Relaxed structures from a DFT study of the aqueous cleavage of the Si-O bond of Si(OSiH3)3-OSiH3 (a cluster model of SiO2) by HF; 3 further explicit waters

They can include metastable forms and fragments. Learned potentials proposed many of the starting structures.

The reactants' complex (1 F, 19 H, 7 O and 5 Si atoms, singlet), relaxed in B3LYP-D4 in a continuum of water:
32
pbc="F F F"
Si 1.67 -2.337 -0.776
O 0.426 -1.248 -0.601
Si 0.102 0.324 -0.842
O 0.624 0.796 -2.295
Si 0.39 0.994 -3.916
O -1.485 0.514 -0.674
Si -2.768 1.508 -0.364
O 0.896 1.216 0.274
Si 2.022 2.447 0.252
F -2.338 -0.048 2.508
O 0.022 0.32 2.832
O 0.686 -2.292 2.749
O -1.614 -2.426 1.191
H 2.816 -1.916 0.061
H 1.16 -3.654 -0.343
H 2.076 -2.382 -2.199
H -1.028 1.341 -4.172
H 0.736 -0.264 -4.616
H 1.275 2.089 -4.369
H -3.928 0.668 0
H -3.074 2.273 -1.596
H -2.428 2.448 0.726
H 3.263 1.968 -0.398
H 1.473 3.603 -0.491
H 2.277 2.806 1.663
H -2.027 -1.637 1.594
H 0.387 0.701 2.007
H -1.338 0.146 2.65
H 0.62 -2.765 3.592
H 0.375 -0.612 2.868
H -1.123 -2.072 0.427
H -0.143 -2.509 2.259

The products' complex (1 F, 19 H, 7 O and 5 Si atoms, singlet), relaxed in B3LYP-D4 in a continuum of water:
32
pbc="F F F"
Si 1.396 -2.493 -0.949
O 0.584 -1.777 0.292
Si 0.268 -1.309 1.793
O -1.268 -0.902 1.992
Si -2.887 -0.958 1.688
O 1.257 -0.147 2.299
Si 2.427 0.959 1.927
O -0.307 1.39 -0.104
Si -1.005 2.621 0.751
F 0.537 -2.572 2.756
O -0.058 -0.05 -3.632
O -1.749 -0.323 -1.511
O 1.642 1.394 -2.023
H 2.078 -3.71 -0.449
H 0.418 -2.855 -1.997
H 2.395 -1.544 -1.487
H -3.197 -2.098 0.795
H -3.585 -1.127 2.983
H -3.302 0.315 1.061
H 3.484 0.857 2.959
H 1.841 2.317 1.951
H 2.991 0.665 0.591
H -0.118 3.803 0.642
H -1.159 2.262 2.182
H -2.341 2.943 0.19
H 2.378 0.855 -1.695
H 0.363 -0.868 -3.937
H 0.642 0.431 -3.123
H -1.215 -0.292 -2.345
H -2.621 0.027 -1.75
H -0.9 0.739 -0.584
H 1.012 1.446 -1.264

An intermediate (1 F, 19 H, 7 O and 5 Si atoms, singlet), relaxed in B3LYP-D4 in a continuum of water:
32
pbc="F F F"
Si 2.333 -2.063 -0.427
O 1.264 -0.801 -0.597
Si 0.285 -0.088 0.564
O -1.357 -0.427 0.499
Si -2.182 -1.655 1.264
O 0.937 0.82 1.798
Si 1.488 0.542 3.325
O 0.101 1.384 -0.388
Si 0.51 2.908 0.125
F 0.5 -1.526 1.572
O -0.974 1.256 -2.667
O -3.11 0.726 -1.371
O 0.283 -0.905 -3.232
H 1.639 -3.363 -0.288
H 3.124 -2.08 -1.681
H 3.244 -1.84 0.718
H -1.758 -2.991 0.788
H -2.062 -1.563 2.736
H -3.602 -1.451 0.888
H 1.896 1.859 3.871
H 2.662 -0.363 3.321
H 0.425 -0.029 4.187
H 1.961 3.056 0.384
H -0.267 3.341 1.31
H 0.152 3.798 -1.01
H 0.713 -0.879 -2.347
H -0.555 0.41 -3.055
H -0.48 1.356 -1.755
H -2.556 0.343 -0.65
H -3.698 0.009 -1.656
H -1.918 1.026 -2.351
H 1.004 -0.811 -3.874

An intermediate (1 F, 19 H, 7 O and 5 Si atoms, singlet), relaxed in B3LYP-D4 in a continuum of water:
32
pbc="F F F"
Si 1.5 2.684 -0.244
O 0.812 1.267 0.245
Si -0.666 0.561 0.146
O -0.906 -0.536 -1.068
Si -1.311 -2.141 -1.16
O -1.756 0.653 1.376
Si -3.085 1.552 1.766
O 0.088 -0.887 1.218
Si -0.402 -1.29 2.782
F -1.358 1.831 -0.728
O 2.958 -0.295 -1.82
O 2.323 -1.687 0.377
O 0.691 0.273 -3.264
H 1.412 2.845 -1.715
H 2.922 2.641 0.165
H 0.834 3.834 0.415
H -1.94 -2.346 -2.484
H -2.269 -2.486 -0.085
H -0.104 -2.992 -1.051
H -2.728 2.985 1.885
H -3.568 1.048 3.072
H -4.144 1.384 0.743
H 0.547 -2.348 3.2
H -1.775 -1.827 2.762
H -0.284 -0.131 3.689
H 0.616 1.231 -3.395
H 3.578 -0.748 -2.411
H 2.258 -2.622 0.125
H 1.016 -1.229 0.882
H 2.558 -1.2 -0.463
H 0.015 0.061 -2.588
H 2.168 -0.087 -2.378
